Relaxed structures from a DFT study of Al in place of Hf paired with a vacancy of O at the 180° domain wall on (010) in polar orthorhombic (Pca21) HfO2

They can include metastable forms and reference structures, such as a clean host or a free molecule. Learned potentials proposed many of the starting structures, and made any amorphous part.

The defect with the wall at one place (AlHf55O111, charge +1), relaxed in r2SCAN+rVV10:
167
Lattice="5.0433 5.2312 0 -5.0433 5.2312 0 0.0001 0.0002 35.0619" pbc="T T T"
O -1.23 1.37 0.227
O -3.75 6.48 0.224
O 1.294 6.48 0.224
O -1.23 6.601 0.227
Hf 0.075 2.795 1.145
Hf -2.447 5.048 1.142
Hf 2.596 5.049 1.142
Hf 0.075 8.026 1.145
O -3.092 3.278 2.114
O 1.951 3.278 2.114
O -0.573 4.558 2.114
O -0.573 9.79 2.114
O -0.546 1.939 2.886
O -3.071 5.892 2.885
O 1.972 5.892 2.885
O -0.547 7.17 2.886
Hf 0.121 0.164 3.829
Hf 0.12 5.395 3.83
Hf -2.402 7.662 3.827
Hf 2.641 7.662 3.827
O -1.142 3.837 4.802
O -3.666 3.982 4.803
O 1.378 3.982 4.802
O -1.142 9.068 4.802
O -1.133 1.218 5.22
O -1.133 6.449 5.221
O -3.653 6.599 5.221
O 1.39 6.599 5.221
Hf 0.127 2.77 6.156
Hf -2.393 5.041 6.154
Hf 2.65 5.04 6.152
Hf 0.128 8.001 6.156
O -3.072 3.283 7.157
O 1.97 3.283 7.158
O -0.552 4.523 7.158
O -0.555 9.753 7.158
O -0.527 1.908 7.889
O -3.049 5.89 7.891
O 1.991 5.891 7.888
O -0.525 7.143 7.892
Hf -4.881 5.373 8.84
Hf 0.164 5.377 8.837
Hf 2.682 7.645 8.835
Hf -2.36 7.652 8.838
O -1.101 3.814 9.829
O -3.625 3.966 9.832
O 1.42 3.978 9.829
O -1.103 9.046 9.839
O -1.084 1.193 10.236
O -1.08 6.426 10.243
O -3.603 6.586 10.24
O 1.443 6.586 10.251
Hf 0.172 2.753 11.165
Hf -2.342 5.016 11.155
Hf 2.693 5.029 11.177
Hf 0.173 7.978 11.178
O -3.024 3.268 12.19
O 2.018 3.264 12.17
O -0.512 4.503 12.195
O -0.516 9.73 12.19
O -0.496 1.897 12.891
O -3.005 5.876 12.898
O -0.461 7.123 12.928
O 2.039 5.869 12.952
Hf -4.807 5.378 13.825
Hf -2.324 7.613 13.837
Hf 0.205 5.336 13.878
Hf 2.716 7.628 13.869
O -3.591 3.944 14.845
O 1.472 3.915 14.831
O -1.053 3.768 14.885
O -1.061 9.023 14.857
O -1.015 1.178 15.217
O -1.056 6.381 15.242
O -3.569 6.605 15.258
O 1.498 6.494 15.392
Hf 2.849 4.942 16.073
Hf 0.167 2.73 16.249
Hf -2.344 5.019 16.186
Hf 0.201 7.961 16.264
O -3.021 3.154 17.188
O -0.447 9.734 17.249
O 1.932 3.516 17.275
O -0.592 4.447 17.265
O -3.078 5.951 17.835
O -0.648 1.741 17.942
O -0.601 7.093 17.884
Al -4.657 5.458 18.648
Hf -2.49 7.739 18.947
Hf -2.341 2.577 18.998
Hf -0.125 5.4 18.996
O -3.807 4.124 19.731
O 1.257 4.072 19.812
O -1.261 3.95 19.906
O 1.29 6.627 19.915
O -1.281 9.064 19.887
O 1.204 1.405 20.13
O -1.283 6.507 20.298
O -1.32 1.432 20.44
Hf -2.604 5.131 21.232
Hf 2.615 5.104 21.172
Hf 0.023 8.1 21.185
Hf 0.034 2.817 21.286
O -3.167 3.307 22.083
O 1.898 3.308 22.149
O -0.688 4.601 22.17
O 4.435 4.605 22.163
O -3.215 5.958 22.928
O 1.845 5.965 22.852
O -0.655 7.23 22.902
O -0.626 2.006 23.004
Hf -0.008 0.22 23.941
Hf -0.005 5.453 23.878
Hf -2.516 7.719 23.907
Hf 2.518 7.704 23.888
O 1.223 3.905 24.804
O -1.302 4.023 24.818
O 3.742 4.022 24.821
O 1.226 9.126 24.795
O 1.257 6.629 25.243
O 1.254 1.397 25.277
O -1.268 6.52 25.251
O 3.755 6.52 25.281
Hf -0.043 2.831 26.208
Hf -2.554 5.083 26.21
Hf 2.474 5.082 26.219
Hf -0.034 8.052 26.21
O 3.137 3.305 27.15
O -4.428 4.593 27.142
O -1.909 3.309 27.156
O 0.612 4.595 27.151
O 0.615 1.974 27.928
O -1.895 5.926 27.925
O 3.14 5.92 27.935
O 0.626 7.199 27.921
Hf -0.032 0.198 28.894
Hf -0.032 5.43 28.901
Hf -2.555 7.693 28.894
Hf 2.493 7.692 28.898
O 1.235 3.876 29.834
O -1.285 4.011 29.837
O 3.758 4.009 29.835
O 1.234 9.106 29.832
O -1.281 1.393 30.265
O -3.803 6.488 30.261
O 1.24 6.49 30.264
O -1.283 6.626 30.262
Hf -0.019 2.805 31.22
Hf -2.543 5.071 31.217
Hf 2.502 5.071 31.217
Hf -0.02 8.037 31.219
O -1.878 3.296 32.171
O 3.165 3.297 32.171
O -4.397 4.574 32.171
O 0.647 4.574 32.172
O 0.661 1.96 32.947
O -1.859 5.905 32.946
O 3.184 5.905 32.947
O 0.66 7.191 32.947
Hf 0.017 0.187 33.906
Hf 0.018 5.419 33.905
Hf -2.504 7.671 33.902
Hf 2.539 7.671 33.902
O -1.201 3.867 34.831
O -3.725 3.985 34.834
O 1.319 3.985 34.834
O -1.201 9.098 34.832
